Relaxed structures from a DFT study of interstitial O near the interface of amorphous HfO2 on amorphous In3GaZn2O8

They can include metastable forms and reference structures, such as a clean host or a free molecule. Learned potentials proposed many of the starting structures, and made any amorphous part.

A periodic cell (Ga10Hf40In30O161Zn20, charge -1, net moment 1 μB), relaxed in r2SCAN:
261
Lattice="11 0 0 0 11 0 0 0 26.6804" pbc="T T T"
O 4.343 5.732 0.318
In 1.722 9.248 0.255
O 5.053 0.013 0.511
Ga 0.84 4.082 0.736
O 3.47 8.256 0.717
In 9.622 1.835 0.95
O 10.506 5.39 0.906
Zn 5.062 1.88 1.077
O 0.401 7.783 1.119
O 7.001 5.301 1.426
Zn 6.904 7.392 1.415
O 7.413 9.649 1.467
O 8.851 7.338 1.577
In 9.609 9.385 1.79
O 0.581 2.612 1.908
In 4.858 9.504 1.947
O 0.698 10.208 1.896
In 1.873 0.95 1.988
O 1.938 5.049 1.977
In 3.655 6.5 2.097
Zn 7.217 0.421 2.254
In 8.88 5.262 2.337
O 3.563 2.159 2.408
Ga 0.729 6.454 2.398
O 9.229 0.402 2.476
O 6.421 2.275 2.51
Zn 5.929 4.119 2.462
O 5.38 7.606 2.746
O 9.133 3.193 2.754
O 3.124 10.406 2.93
Zn 3.025 3.795 3.294
O 2.114 7.337 3.283
O 4.594 5.019 3.461
O 5.786 10.711 3.519
O 10.504 5.922 3.659
In 1.532 9.244 3.705
Zn 4.247 0.857 3.82
O 10.259 9.085 3.883
Zn 7.742 2.43 3.98
In 10.988 3.385 3.973
O 0.683 1.274 4.245
O 7.881 5.619 4.23
In 9.936 0.123 4.518
In 5.766 6.588 4.654
In 9.234 7.372 4.673
O 1.852 3.941 4.786
O 7.28 8.106 4.836
O 8.003 0.698 4.954
In 6.633 9.951 5.306
O 3.498 1.356 5.465
O 9.787 3.675 5.62
O 7.044 3.095 5.689
O 3.837 6.922 5.662
O 1.838 9.27 5.756
Ga 8.07 4.654 5.856
In 1.539 1.193 6.212
In 2.607 5.279 6.205
O 4.731 9.72 6.301
O 6.307 5.525 6.354
O 10.672 0.043 6.509
Ga 3.354 8.47 6.531
O 9.885 7.946 6.55
Ga 4.249 0.42 6.891
Zn 5.48 3.591 6.87
In 7.603 1.418 7.003
Zn 0.317 9.168 6.982
O 7.448 10.338 7.185
O 5.541 1.583 7.412
O 8.813 5.324 7.438
O 1.002 5.573 7.438
O 3.809 4.251 7.494
In 10.584 4.003 7.641
O 2.708 0.311 7.857
O 0.863 2.292 7.896
Ga 9.126 7.068 7.943
O 9.094 2.344 8.054
Zn 6.34 6.086 8.166
O 2.859 8.097 8.274
In 10.324 0.578 8.548
O 7.518 7.566 8.735
O 6.317 4.093 8.765
O 0.508 9.755 8.855
Zn 1.444 6.728 8.972
In 7.004 9.677 9.084
Zn 2.125 1.981 9.349
O 10.396 7.037 9.281
Zn 5.405 1.312 9.458
In 2.645 9.839 9.497
O 7.29 1.158 9.596
In 4.301 4.479 9.559
O 4.934 10.38 9.554
In 8.025 3.421 9.679
O 9.058 10.018 9.696
O 10.063 4.277 9.761
O 5.266 6.432 9.812
O 3.985 2.469 9.879
O 2.631 5.647 10.224
Ga 10.512 8.801 10.262
O 10.446 1.193 10.493
O 2.307 0.494 10.708
O 1.336 7.983 10.705
Ga 9.775 5.926 10.791
In 6.994 7.067 11.05
In 3.721 7.252 11.01
O 7.993 5.261 11.139
O 6.605 9.1 11.131
In 8.51 0.56 11.191
O 1.661 2.997 11.156
O 9.161 7.682 11.343
In 10.616 3.053 11.526
O 8.504 2.696 11.614
O 3.504 9.193 11.58
Ga 5.127 10.155 11.574
Zn 0.777 0.395 11.847
In 3.556 1.951 11.939
O 5.434 0.937 12.123
O 4.035 4.113 12.119
In 2.01 4.808 12.127
O 10.844 9.694 12.066
O 10.855 5.248 12.169
O 5.306 6.879 12.505
In 1.371 8.353 12.79
Zn 7.979 4.041 12.943
O 8.108 10.662 12.984
O 10.806 1.562 13.103
In 9.165 8.811 13.133
O 2.586 6.596 13.226
Ga 4.858 5.256 13.278
O 2.564 0.998 13.542
O 5.212 9.947 13.628
O 6.353 4.421 13.812
O 7.733 2.147 13.852
O 10.729 7.513 13.881
Zn 5.864 8.148 13.944
O 1.186 3.93 13.967
O 7.698 7.703 14.02
Hf 6.453 0.511 14.24
Zn 3.404 10.411 14.341
Zn 9.431 1.099 14.42
O 9.148 4.679 14.412
Hf 10.96 5.581 14.382
Hf 1.115 1.966 14.721
O 2.232 8.809 14.7
O 5.135 1.968 15.061
O 4.257 5.328 15.064
O 0.533 0.04 15.425
Hf 3.125 7.026 15.387
O 8.137 0.151 15.478
Zn 8.242 6.672 15.493
O 10.343 2.474 15.628
O 4.903 8.028 15.644
Hf 5.796 3.894 15.7
O 1.467 5.944 15.849
O 2.431 2.402 16.224
O 5.857 10.832 16.208
O 7.464 2.72 16.312
O 9.976 5.967 16.288
O 3.141 10.738 16.308
Hf 9.185 3.901 16.425
O 7.005 5.376 16.397
Hf 1.357 9.792 16.644
Hf 4.352 1.242 16.84
O 7.637 7.924 17.032
Hf 5.824 8.958 17.181
Hf 7.809 0.85 17.312
O 4.691 3.426 17.343
O 2.552 7.829 17.327
O 10.824 8.296 17.367
O 0.109 4.099 17.591
Hf 0.621 6.414 17.653
O 9.521 10.656 17.7
Hf 1.995 3.317 17.91
O 5.952 1.278 18.337
O 9.23 2.046 18.271
O 8.591 4.607 18.25
Hf 7.056 6.023 18.34
Hf 9.056 8.784 18.312
O 5.31 7.391 18.396
O 4.509 9.891 18.542
O 7.241 10.017 18.513
O 1.308 10.671 18.492
O 3.361 1.904 18.679
O 2.171 5.184 18.715
O 0.883 2.128 19.129
Hf 10.487 0.547 19.25
Hf 3.578 8.14 19.307
Hf 5.244 3.009 19.427
Hf 10.036 3.651 19.428
O 5.966 4.843 19.381
O 10.665 5.863 19.508
O 8.337 7.173 19.481
O 1.467 7.711 19.741
O 10.01 9.444 20.01
Hf 5.921 10.713 20.034
Hf 2.512 0.659 20.074
O 6.822 2.453 20.518
Hf 1.519 5.773 20.631
O 3.621 6.593 20.636
O 4.524 1.036 20.727
O 9.828 1.927 20.73
O 2.738 9.686 20.72
O 8.737 4.488 20.762
O 5.137 9.065 20.945
O 0.652 0.167 21.016
O 0.497 3.982 21.034
O 4.271 3.687 21.127
Hf 9.293 6.345 21.13
Hf 0.709 9.062 21.185
O 7.381 10.691 21.365
O 2.306 1.913 21.708
O 0.096 6.97 21.891
Hf 7.485 3.486 22.003
Hf 0.331 2.142 22.075
O 8.03 7.617 22.086
Hf 4.397 5.493 22.178
O 6.409 5.208 22.38
O 2.266 5.638 22.525
Hf 4.15 2.148 22.636
Hf 3.92 9.132 22.567
Hf 8.213 9.533 22.649
O 1.968 8.555 22.817
O 10.223 9.399 22.803
O 4.19 0.031 23.113
O 8.85 5.373 23.098
O 6.185 2.36 23.266
O 8.889 2.613 23.294
O 4.8 7.358 23.274
O 4.038 4.059 23.607
O 0.61 0.668 23.73
O 0.436 3.247 23.812
Hf 7.254 6.594 23.796
Hf 1.351 6.863 23.812
O 7.269 8.656 24.255
O 8.611 10.922 24.255
Hf 9.726 4.2 24.538
O 3.215 1.843 24.553
Hf 7.519 1.71 24.687
Hf 10.505 10.248 24.688
O 6.13 0.187 24.923
O 10.93 5.906 24.902
O 3.744 9.197 24.857
O 5.76 5.786 24.996
O 2.799 6.296 25.048
O 0.582 8.501 25.236
Hf 4.123 0.118 25.251
Hf 1.176 1.891 25.27
O 8.057 3.508 25.514
O 8.393 6.283 25.499
Hf 3.869 4.305 25.577
Hf 4.482 7.375 25.576
Hf 7.281 9.885 26.066
O 10.837 0.569 26.203
O 10.607 3.123 26.197
O 9.289 9.149 26.215
O 5.304 3.136 26.335
O 2.177 3.508 26.278
Zn 6.764 4.691 26.302
Hf 10.029 7.11 26.346
O 2.379 0.31 26.501
O 6.037 8.287 26.549
O 7.922 0.959 26.65

A periodic cell (Ga10Hf40In30O161Zn20, net moment 2 μB), relaxed in r2SCAN:
261
Lattice="11 0 0 0 11 0 0 0 26.6804" pbc="T T T"
O 4.339 5.726 0.32
In 1.721 9.248 0.263
O 5.056 -0.001 0.514
Ga 0.84 4.075 0.736
O 3.469 8.251 0.724
In 9.623 1.827 0.948
O 10.51 5.386 0.904
Zn 5.059 1.871 1.067
O 0.401 7.779 1.121
O 6.992 5.295 1.43
Zn 6.906 7.392 1.422
O 7.421 9.637 1.472
O 8.854 7.332 1.585
In 9.623 9.379 1.795
O 0.576 2.609 1.907
O 0.712 10.195 1.919
In 1.869 0.944 2.01
O 1.937 5.034 1.991
In 4.855 9.497 1.958
In 3.659 6.49 2.101
Zn 7.221 0.408 2.25
In 8.878 5.256 2.326
O 3.562 2.156 2.403
Ga 0.732 6.449 2.398
O 9.237 0.395 2.477
O 6.406 2.259 2.514
Zn 5.925 4.108 2.466
O 9.129 3.189 2.752
O 5.38 7.599 2.758
O 3.133 10.403 2.956
Zn 3.021 3.785 3.304
O 2.12 7.32 3.293
O 4.591 5.01 3.472
O 5.8 10.697 3.532
O 10.513 5.897 3.659
In 1.561 9.227 3.741
Zn 4.277 0.868 3.803
O 10.282 9.078 3.895
Zn 7.746 2.407 3.962
In 10.983 3.403 3.961
O 0.698 1.284 4.236
O 7.892 5.619 4.223
In 9.963 0.121 4.515
In 5.771 6.576 4.656
In 9.245 7.364 4.669
O 1.856 3.891 4.82
O 7.286 8.088 4.871
O 8.025 0.68 4.952
In 6.649 9.94 5.319
O 3.523 1.373 5.449
O 9.796 3.668 5.629
O 7.058 3.079 5.669
O 3.861 6.899 5.721
Ga 8.081 4.642 5.836
O 1.871 9.194 5.804
In 1.557 1.297 6.196
In 2.618 5.255 6.215
O 6.31 5.486 6.34
O 4.748 9.713 6.335
O 10.716 0.075 6.51
O 9.894 7.966 6.542
Ga 3.396 8.445 6.594
Zn 5.49 3.577 6.848
Ga 4.259 0.429 6.866
In 7.631 1.421 6.975
Zn 0.318 9.194 6.969
O 7.468 10.346 7.201
O 5.567 1.57 7.408
O 8.809 5.346 7.42
O 1.008 5.58 7.438
O 3.811 4.202 7.497
In 10.569 4.021 7.649
O 2.717 0.36 7.838
O 0.866 2.329 7.91
Ga 9.133 7.09 7.928
O 9.098 2.335 8.068
Zn 6.425 6.054 8.141
O 2.968 8.098 8.395
In 10.349 0.593 8.553
O 7.536 7.577 8.737
O 6.349 4.064 8.761
O 0.534 9.755 8.86
Zn 1.41 6.713 8.978
In 7.028 9.686 9.095
O 10.39 7.036 9.275
Zn 5.424 1.318 9.431
Zn 2.126 2.045 9.361
In 4.343 4.46 9.546
In 2.65 9.937 9.466
O 4.937 10.396 9.582
O 7.3 1.165 9.66
In 8.029 3.378 9.712
O 9.082 10.03 9.707
O 10.043 4.276 9.775
O 5.334 6.399 9.764
O 4.003 2.46 9.889
O 2.676 5.657 10.185
Ga 10.525 8.797 10.263
O 10.461 1.217 10.507
O 2.302 0.535 10.722
In 3.755 7.367 10.698
O 1.31 7.928 10.722
Ga 9.775 5.929 10.793
In 6.995 7.063 11.068
O 6.592 9.093 11.131
In 8.551 0.553 11.221
O 1.666 3.032 11.154
O 7.994 5.255 11.185
O 9.156 7.682 11.334
In 10.633 3.072 11.562
O 3.486 9.189 11.566
Ga 5.121 10.159 11.585
O 8.521 2.693 11.675
Zn 0.78 0.397 11.864
In 3.565 1.967 11.944
O 4.038 4.112 12.094
In 2.036 4.864 12.081
O 10.841 9.697 12.056
O 5.439 0.94 12.183
O 10.872 5.263 12.162
O 5.218 6.875 12.453
In 1.376 8.354 12.781
Zn 8.061 4.085 12.951
O 8.092 10.658 13.003
O 10.802 1.549 13.128
In 9.145 8.796 13.123
Ga 4.927 5.226 13.219
O 2.313 6.52 13.412
O 2.566 1.001 13.54
O 5.196 9.926 13.625
O 6.376 4.287 13.755
O 1.209 3.916 13.934
O 10.697 7.564 13.914
Zn 5.816 8.107 13.923
O 7.935 2.075 13.993
O 7.657 7.661 13.971
Hf 6.409 0.51 14.219
Zn 3.394 10.401 14.34
O 9.226 4.696 14.393
Hf 0.052 5.643 14.379
Zn 9.624 0.923 14.567
Hf 1.167 2.042 14.701
O 2.225 8.818 14.703
O 5.15 1.976 15.049
O 4.305 5.339 14.999
O 0.408 0.016 15.366
Hf 3.095 7.005 15.384
O 8.123 0.2 15.469
Zn 8.272 6.701 15.48
O 4.872 8.022 15.633
O 10.41 2.474 15.668
Hf 5.788 3.924 15.693
O 1.5 5.867 15.932
O 2.455 2.444 16.221
O 5.843 10.82 16.169
O 7.496 2.737 16.277
O 10.005 5.994 16.27
O 3.074 10.793 16.281
Hf 9.238 3.929 16.396
O 6.996 5.403 16.356
Hf 1.311 9.797 16.622
Hf 4.337 1.259 16.833
O 7.627 7.94 17.005
Hf 5.8 8.95 17.165
O 4.729 3.416 17.327
O 2.5 7.855 17.31
Hf 7.788 0.89 17.351
O 10.797 8.322 17.36
O 0.081 4.109 17.612
Hf 0.623 6.452 17.69
O 9.485 10.675 17.687
Hf 1.957 3.333 17.917
O 8.576 4.609 18.21
O 5.942 1.284 18.324
O 9.191 2.049 18.295
Hf 7.048 6.026 18.32
Hf 9.027 8.797 18.311
O 5.289 7.393 18.38
O 4.484 9.902 18.507
O 7.215 10.025 18.503
O 1.274 10.687 18.459
O 3.347 1.923 18.666
O 2.164 5.176 18.738
O 0.862 2.131 19.13
Hf 10.465 0.547 19.255
Hf 3.565 8.149 19.318
Hf 5.233 3.02 19.432
Hf 10.009 3.661 19.438
O 5.953 4.852 19.36
O 10.645 5.869 19.509
O 8.319 7.178 19.466
O 1.446 7.705 19.721
O 9.993 9.458 19.998
Hf 5.889 10.698 20.028
Hf 2.492 0.67 20.062
O 6.809 2.462 20.512
Hf 1.502 5.773 20.647
O 3.6 6.601 20.644
O 4.505 1.034 20.712
O 9.81 1.932 20.734
O 8.695 4.505 20.738
O 2.708 9.693 20.701
O 5.089 9.045 20.906
O 0.635 0.169 21.007
O 0.468 3.989 21.038
O 4.262 3.691 21.126
Hf 9.274 6.352 21.131
Hf 0.69 9.063 21.184
O 7.338 10.67 21.366
O 2.291 1.916 21.699
O 0.083 6.975 21.887
Hf 7.476 3.487 22.008
Hf 0.316 2.141 22.082
O 8.014 7.621 22.084
Hf 4.385 5.495 22.186
O 6.397 5.205 22.383
O 2.252 5.635 22.534
Hf 4.139 2.144 22.636
Hf 3.902 9.125 22.567
Hf 8.197 9.535 22.657
O 1.955 8.558 22.808
O 10.21 9.402 22.796
O 4.186 0.023 23.104
O 8.843 5.367 23.087
O 6.176 2.355 23.26
O 8.88 2.612 23.294
O 4.793 7.362 23.268
O 4.028 4.054 23.606
O 0.6 0.667 23.728
O 0.43 3.244 23.813
Hf 7.248 6.59 23.798
Hf 1.345 6.867 23.824
O 7.264 8.651 24.26
O 8.604 10.921 24.258
O 3.208 1.832 24.547
Hf 9.72 4.197 24.541
Hf 7.508 1.708 24.692
Hf 10.499 10.244 24.689
O 6.124 0.182 24.925
O 10.923 5.904 24.899
O 3.734 9.191 24.854
O 5.752 5.786 24.995
O 2.795 6.298 25.051
O 0.581 8.499 25.237
Hf 4.118 0.111 25.251
Hf 1.172 1.884 25.272
O 8.05 3.506 25.514
O 8.392 6.273 25.497
Hf 3.866 4.302 25.578
Hf 4.478 7.375 25.584
Hf 7.277 9.881 26.073
O 10.838 0.557 26.206
O 10.602 3.116 26.195
O 9.285 9.143 26.215
O 5.302 3.127 26.326
O 2.173 3.505 26.274
Zn 6.757 4.69 26.304
Hf 10.026 7.108 26.347
O 2.38 0.308 26.507
O 6.035 8.281 26.555
O 7.916 0.954 26.655

A periodic cell (Ga10Hf40In30O161Zn20), relaxed in r2SCAN:
261
Lattice="11 0 0 0 11 0 0 0 26.6804" pbc="T T T"
O 4.347 5.742 0.325
In 1.722 9.252 0.262
O 5.068 0.013 0.506
Ga 0.834 4.09 0.741
O 3.472 8.261 0.716
O 10.498 5.393 0.904
In 9.616 1.841 0.954
Zn 5.067 1.879 1.082
O 0.406 7.781 1.119
O 7.002 5.304 1.424
Zn 6.902 7.391 1.424
O 7.41 9.661 1.476
O 8.85 7.344 1.578
In 9.603 9.393 1.792
O 0.583 2.616 1.911
In 4.858 9.506 1.946
O 0.687 10.212 1.891
In 1.87 0.95 1.98
O 1.936 5.059 1.975
In 3.652 6.508 2.104
Zn 7.214 0.426 2.272
In 8.881 5.256 2.336
O 3.563 2.154 2.407
Ga 0.728 6.459 2.407
O 9.225 0.408 2.477
O 6.42 2.276 2.513
Zn 5.933 4.12 2.459
O 9.13 3.189 2.748
O 5.377 7.609 2.752
O 3.116 10.404 2.915
Zn 3.024 3.798 3.273
O 2.111 7.346 3.29
O 4.593 5.017 3.455
O 5.77 10.713 3.52
O 10.498 5.925 3.656
In 1.52 9.254 3.697
Zn 4.227 0.853 3.821
O 10.251 9.083 3.884
Zn 7.745 2.426 3.982
In 10.994 3.361 3.966
O 0.676 1.249 4.249
O 7.874 5.6 4.229
In 9.92 0.117 4.52
In 5.761 6.571 4.651
In 9.226 7.365 4.657
O 1.855 3.926 4.768
O 7.273 8.087 4.841
O 7.988 0.687 4.948
In 6.625 9.937 5.285
O 3.469 1.304 5.478
O 9.788 3.66 5.601
O 7.044 3.07 5.699
O 3.823 6.891 5.659
Ga 8.072 4.627 5.847
O 1.829 9.301 5.752
In 1.521 1.122 6.219
In 2.604 5.241 6.197
O 6.296 5.494 6.346
O 4.728 9.675 6.296
O 10.644 0.018 6.518
O 9.886 7.906 6.545
Ga 3.332 8.446 6.503
Ga 4.237 0.367 6.886
Zn 5.476 3.558 6.857
In 7.604 1.393 7.013
Zn 0.297 9.151 6.973
O 7.471 10.302 7.155
O 5.525 1.543 7.389
O 8.803 5.266 7.448
O 0.99 5.521 7.423
O 3.801 4.202 7.492
In 10.588 3.954 7.629
O 2.72 0.268 7.902
O 0.868 2.236 7.909
Ga 9.138 7.002 7.92
O 9.127 2.344 8.012
Zn 6.315 6.031 8.155
O 2.798 8.067 8.232
In 10.289 0.572 8.559
O 7.523 7.489 8.726
O 6.305 4.063 8.784
Zn 1.438 6.698 8.934
O 0.468 9.748 8.857
In 7.032 9.581 9.019
Zn 2.155 1.891 9.319
O 10.399 6.997 9.269
Zn 5.424 1.246 9.407
O 7.353 1.204 9.466
In 4.284 4.427 9.547
In 2.598 9.759 9.504
O 5.005 10.264 9.494
In 8.026 3.362 9.684
O 9.019 9.994 9.717
O 10.045 4.227 9.784
O 5.235 6.399 9.814
O 3.992 2.404 9.913
O 2.593 5.606 10.188
Ga 10.481 8.773 10.244
O 10.36 1.169 10.519
O 2.306 0.432 10.745
O 1.314 7.994 10.696
Ga 9.784 5.884 10.769
In 6.981 6.997 10.986
In 3.7 7.13 11.096
In 8.386 0.546 11.194
O 1.614 2.959 11.168
O 7.992 5.218 11.155
O 6.707 9.027 11.153
O 9.156 7.627 11.324
O 5.814 0.758 11.547
O 3.529 9.108 11.528
Ga 5.158 9.964 11.466
In 10.554 3.002 11.57
O 8.428 2.665 11.72
Zn 0.714 0.372 11.809
In 3.458 1.994 11.938
O 4.012 4.144 12.078
In 1.969 4.798 12.091
O 10.785 9.675 12.057
O 10.831 5.215 12.179
O 5.364 6.791 12.536
O 5.503 1.554 12.746
In 1.309 8.338 12.776
Zn 7.991 4.149 12.9
O 10.826 1.518 13.141
In 9.098 8.799 13.071
O 8.116 10.751 13.09
O 2.567 6.599 13.159
Ga 4.939 5.138 13.286
O 5.202 9.986 13.533
O 2.609 1.028 13.576
O 6.371 4.184 13.86
O 10.676 7.5 13.861
Zn 5.833 8.133 13.932
O 1.219 3.938 13.967
O 7.682 7.776 14.1
Hf 6.4 0.449 14.33
Zn 3.373 10.395 14.319
O 9.163 4.592 14.401
Hf 10.942 5.591 14.371
Zn 9.755 0.707 14.619
O 2.233 8.797 14.637
Hf 1.156 2.043 14.705
O 4.275 5.332 15.026
O 5.215 1.967 15.221
Hf 3.119 7.033 15.347
O 0.46 10.957 15.378
O 8.105 0.469 15.479
Zn 8.251 6.734 15.56
O 4.885 8.048 15.63
O 10.402 2.44 15.655
Hf 5.777 3.936 15.821
O 1.462 5.957 15.812
O 2.442 2.369 16.246
O 9.974 5.97 16.244
O 5.818 10.747 16.177
O 3.102 10.722 16.273
O 7.465 2.852 16.423
Hf 9.246 3.886 16.428
O 6.922 5.492 16.411
Hf 1.346 9.765 16.675
Hf 4.306 1.202 16.886
O 7.646 7.966 17.066
Hf 5.816 8.939 17.203
O 2.495 7.859 17.272
Hf 7.808 0.975 17.381
O 4.572 3.484 17.396
O 10.793 8.313 17.378
O 0.159 4.144 17.581
Hf 0.637 6.434 17.644
O 9.493 10.722 17.7
Hf 2.059 3.354 17.918
O 8.642 4.688 18.22
O 5.934 1.307 18.319
O 9.26 2.124 18.263
Hf 9.045 8.842 18.349
Hf 7.091 6.044 18.369
O 5.29 7.404 18.42
O 4.491 9.933 18.522
O 7.224 10.062 18.524
O 1.298 10.701 18.478
O 3.361 1.891 18.697
O 2.186 5.235 18.714
O 0.907 2.179 19.132
Hf 10.505 0.6 19.247
Hf 10.077 3.719 19.433
O 5.995 4.839 19.371
Hf 3.598 8.179 19.369
Hf 5.235 3.028 19.456
O 10.685 5.904 19.507
O 8.351 7.225 19.508
O 1.492 7.758 19.749
O 10.02 9.509 20.015
Hf 5.904 10.725 20.043
Hf 2.506 0.695 20.113
O 6.836 2.453 20.502
Hf 1.535 5.815 20.64
O 4.525 1.063 20.741
O 9.834 1.979 20.716
O 8.726 4.527 20.732
O 3.631 6.612 20.66
O 2.726 9.732 20.746
O 5.091 9.061 20.909
O 0.642 0.21 21.02
O 0.499 4.028 21.046
O 4.275 3.712 21.138
Hf 9.304 6.371 21.149
Hf 0.706 9.098 21.204
O 7.337 10.68 21.392
O 2.302 1.95 21.731
O 0.109 7.005 21.889
Hf 7.506 3.497 21.99
Hf 0.319 2.176 22.094
O 8.034 7.631 22.1
Hf 4.403 5.514 22.213
O 6.418 5.212 22.384
O 2.269 5.66 22.536
Hf 3.913 9.147 22.594
Hf 4.156 2.169 22.658
Hf 8.21 9.544 22.671
O 1.971 8.58 22.83
O 10.226 9.417 22.805
O 4.19 0.048 23.116
O 8.864 5.382 23.085
O 6.197 2.376 23.25
O 8.908 2.627 23.281
O 4.813 7.379 23.275
O 4.041 4.072 23.622
O 0.603 0.691 23.731
O 0.444 3.274 23.824
Hf 7.262 6.599 23.803
Hf 1.355 6.881 23.83
O 7.273 8.662 24.269
O 8.618 10.935 24.257
O 3.22 1.856 24.564
Hf 9.726 4.221 24.55
Hf 7.526 1.718 24.68
Hf 10.509 10.263 24.699
O 6.134 0.201 24.916
O 10.935 5.921 24.908
O 3.755 9.208 24.856
O 5.761 5.798 24.998
O 2.805 6.312 25.053
O 0.585 8.516 25.24
Hf 4.127 0.131 25.26
Hf 1.176 1.904 25.275
O 8.05 3.517 25.499
O 8.405 6.27 25.492
Hf 3.866 4.315 25.595
Hf 4.49 7.385 25.589
Hf 7.277 9.903 26.079
O 10.843 0.579 26.209
O 10.602 3.129 26.2
O 9.286 9.159 26.218
O 5.3 3.145 26.346
O 2.173 3.517 26.287
Zn 6.76 4.692 26.303
Hf 10.028 7.121 26.356
O 2.382 0.315 26.503
O 7.923 0.97 26.642
O 6.041 8.295 26.561
